Relaxed point defects in NaGaO2 (Pnma)

Each is one defect in a periodic cell, named by the atoms that it adds and removes. Nearby atoms may have rearranged, and its site needn't be the most stable one. Unless it was free, the lattice is the bulk crystal's, which may come from another functional.

One Na vacancy (Ga24Na23O48, charge +1), relaxed in r2SCAN+rVV10:
95
Lattice="-10.4931 0 0 -5.2465 9.1616 0 0 0 -12.1699" pbc="T T T"
Na -3.984 2.29 -11.398
Na -9.012 5.148 -11.416
Na -3.787 5.424 -11.384
Na -9.033 8.317 -11.384
Na -14.26 8.594 -11.415
O -6.454 2.29 -11.137
O -1.686 2.29 -11.122
O -11.831 5.273 -11.075
O -6.635 5.38 -11.091
O -11.884 8.362 -11.089
O -6.584 8.469 -11.074
Ga -6.234 0.756 -10.099
Ga -1.24 0.847 -10.075
Ga -11.733 3.734 -10.076
Ga -6.234 3.825 -10.099
Ga -11.481 6.841 -10.059
Ga -6.234 6.901 -10.059
O -9.65 6.66 -9.871
O -4.403 7.081 -9.87
O -4.406 0.671 -9.814
O -4.405 3.909 -9.814
O -9.835 1.534 -9.689
O -9.833 3.047 -9.692
O -7.097 0.775 -8.482
O -7.1 3.807 -8.483
O -1.817 0.776 -8.372
O -12.307 3.806 -8.372
O -12.291 6.866 -8.428
O -7.044 6.878 -8.428
Ga -3.662 0.749 -8.156
Ga -3.659 3.832 -8.156
Ga -14.119 6.893 -8.23
Ga -8.873 6.851 -8.23
Ga -8.863 0.835 -8.087
Ga -8.865 3.748 -8.088
O -4.066 2.291 -7.153
O -9.344 5.301 -7.236
O -4.045 5.39 -7.173
O -14.59 8.442 -7.237
O -9.293 8.353 -7.174
O -9.222 2.291 -6.996
Na -6.394 2.291 -6.891
Na -6.385 5.345 -6.912
Na -11.668 5.356 -6.873
Na -11.631 8.398 -6.912
Na -6.422 8.389 -6.874
Na -11.649 2.29 -6.835
Na -9.343 6.88 -5.263
Na -4.095 6.86 -5.262
Na -9.353 0.771 -5.161
Na -4.093 0.77 -5.221
Na -9.352 3.808 -5.162
Na -4.093 3.808 -5.22
O -6.453 0.764 -5.045
O -1.193 0.765 -5.016
O -11.686 3.816 -5.016
O -6.453 3.816 -5.046
O -11.688 6.871 -5.041
O -6.441 6.871 -5.041
Ga -6.839 2.29 -3.976
Ga -6.83 5.344 -3.986
Ga -12.089 5.351 -3.979
Ga -12.077 8.397 -3.986
Ga -6.843 8.39 -3.979
Ga -1.565 2.29 -3.948
O -3.422 5.344 -3.761
O -8.657 5.378 -3.78
O -13.904 8.362 -3.78
O -8.669 8.396 -3.762
O -8.651 2.289 -3.694
O -3.391 2.289 -3.742
O -6.014 2.291 -2.358
O -11.26 2.291 -2.319
O -6.04 5.325 -2.348
O -11.287 5.365 -2.349
O -11.286 8.418 -2.348
O -6.041 8.379 -2.349
Ga -4.195 2.29 -2.109
Ga -4.213 5.338 -2.119
Ga -9.454 5.361 -2.143
Ga -14.701 8.382 -2.143
Ga -9.459 8.405 -2.119
Ga -9.431 2.291 -2.028
O -9.045 0.716 -1.1
O -3.813 0.757 -1.067
O -3.813 3.824 -1.067
O -9.045 3.865 -1.101
O -14.308 6.866 -1.076
O -9.06 6.876 -1.076
Na -1.466 0.763 -0.864
Na -11.959 3.819 -0.864
Na -11.949 6.893 -0.856
Na -6.701 6.852 -0.856
Na -6.74 0.801 -0.85
Na -6.74 3.781 -0.85

One Na vacancy (Ga24Na23O48, atomic moments summing to 0.9 μB), loosely relaxed in r2SCAN+rVV10:
95
Lattice="-10.4931 0 0 -5.2465 9.1616 0 0 0 -12.1699" pbc="T T T"
Na -9.007 5.146 -11.37
Na -3.799 5.4 -11.362
Na -9.043 8.342 -11.358
Na -14.257 8.594 -11.374
Na -3.904 2.29 -11.347
O -6.458 2.29 -11.134
O -1.583 2.29 -11.075
O -11.935 5.321 -11.091
O -6.64 5.361 -11.098
O -11.891 8.38 -11.097
O -6.683 8.422 -11.092
Ga -6.254 0.763 -10.075
Ga -1.106 0.8 -10.061
Ga -11.605 3.781 -10.061
Ga -6.252 3.816 -10.076
Ga -11.521 6.847 -10.066
Ga -6.272 6.895 -10.067
O -4.426 0.686 -9.812
O -9.756 0.877 -9.796
O -9.761 3.705 -9.793
O -4.424 3.895 -9.812
O -9.683 6.732 -9.847
O -4.433 7.01 -9.848
O -7.079 0.765 -8.447
O -1.821 0.773 -8.383
O -12.317 3.817 -8.382
O -7.08 3.812 -8.449
O -12.309 6.864 -8.421
O -7.061 6.88 -8.424
Ga -8.893 0.783 -8.175
Ga -3.651 0.759 -8.173
Ga -8.893 3.798 -8.176
Ga -3.654 3.825 -8.171
Ga -14.137 6.881 -8.2
Ga -8.889 6.862 -8.202
O -9.283 5.332 -7.162
O -4.065 5.367 -7.157
O -14.533 8.411 -7.162
O -9.304 8.377 -7.158
O -9.274 2.29 -7.117
O -4.074 2.29 -7.149
Na -11.643 2.293 -6.871
Na -6.427 2.29 -6.909
Na -11.635 5.348 -6.896
Na -6.423 5.34 -6.912
Na -11.662 8.403 -6.911
Na -6.391 8.396 -6.899
Na -9.335 6.878 -5.279
Na -4.091 6.862 -5.279
Na -9.325 0.768 -5.238
Na -4.099 0.773 -5.246
Na -9.323 3.81 -5.236
Na -4.099 3.805 -5.246
O -6.456 0.765 -5.027
O -1.181 0.765 -5.008
O -11.672 3.815 -5.007
O -6.457 3.814 -5.027
O -11.685 6.87 -5.026
O -6.441 6.872 -5.027
Ga -6.849 2.29 -3.97
Ga -12.087 5.345 -3.978
Ga -6.838 5.345 -3.98
Ga -12.084 8.396 -3.98
Ga -6.842 8.396 -3.978
Ga -1.559 2.29 -3.949
O -3.425 5.339 -3.764
O -8.667 5.373 -3.782
O -13.914 8.367 -3.783
O -8.672 8.402 -3.764
O -8.669 2.289 -3.715
O -3.391 2.289 -3.746
O -6.02 2.29 -2.351
O -11.269 2.291 -2.308
O -6.045 5.325 -2.34
O -11.296 5.36 -2.34
O -11.292 8.417 -2.34
O -6.05 8.383 -2.341
Ga -4.194 2.29 -2.108
Ga -4.213 5.335 -2.118
Ga -9.46 5.361 -2.139
Ga -14.707 8.382 -2.141
Ga -9.461 8.408 -2.117
Ga -9.435 2.291 -2.034
O -9.036 0.716 -1.119
O -3.809 0.761 -1.073
O -3.808 3.82 -1.074
O -9.035 3.865 -1.117
O -14.317 6.863 -1.084
O -9.069 6.881 -1.083
Na -6.738 0.803 -0.815
Na -1.456 0.765 -0.812
Na -11.948 3.816 -0.812
Na -6.738 3.778 -0.815
Na -11.967 6.884 -0.834
Na -6.72 6.859 -0.834
